Relaxed crystal structures

Ti3OsB4 (Pmmm), relaxed in r2SCAN:
{"group": "Pmmm", "cell": {"a": 3.042, "b": 3.198, "c": 8.247}, "sites": [["Ti", "1a", 0, 0, 0], ["Ti", "2s", 0.5, 0, 0.3115], ["Os", "1g", 0, 0.5, 0.5], ["B", "2r", 0, 0.5, 0.2164], ["B", "2t", 0.5, 0.5, 0.1059]]}

Ti3OsB4 (Amm2), relaxed in r2SCAN:
{"group": "Amm2", "cell": {"a": 6.033, "b": 3.22, "c": 8.325}, "sites": [["Os", "2a", 0, 0, 0.146], ["Ti", "2b", 0.5, 0, 0.1496], ["Ti", "4c", 0.2489, 0, 0.8548], ["B", "2a", 0, 0, 0.4383], ["B", "2b", 0.5, 0, 0.4463], ["B", "4c", 0.2476, 0, 0.5604]]}

Ti3OsB4 (Amm2), relaxed in PBEsol:
{"group": "Amm2", "cell": {"a": 6.02, "b": 3.187, "c": 8.283}, "sites": [["Os", "2a", 0, 0, 0.146], ["Ti", "2b", 0.5, 0, 0.1497], ["Ti", "4c", 0.2493, 0, 0.8547], ["B", "2a", 0, 0, 0.4369], ["B", "2b", 0.5, 0, 0.4458], ["B", "4c", 0.2483, 0, 0.5605]]}

MgTi3Co4 (Im-3m), relaxed in r2SCAN:
{"group": "Im-3m", "cell": {"a": 5.958}, "sites": [["Mg", "2a", 0, 0, 0], ["Ti", "6b", 0, 0.5, 0.5], ["Co", "8c", 0.25, 0.25, 0.25]]}
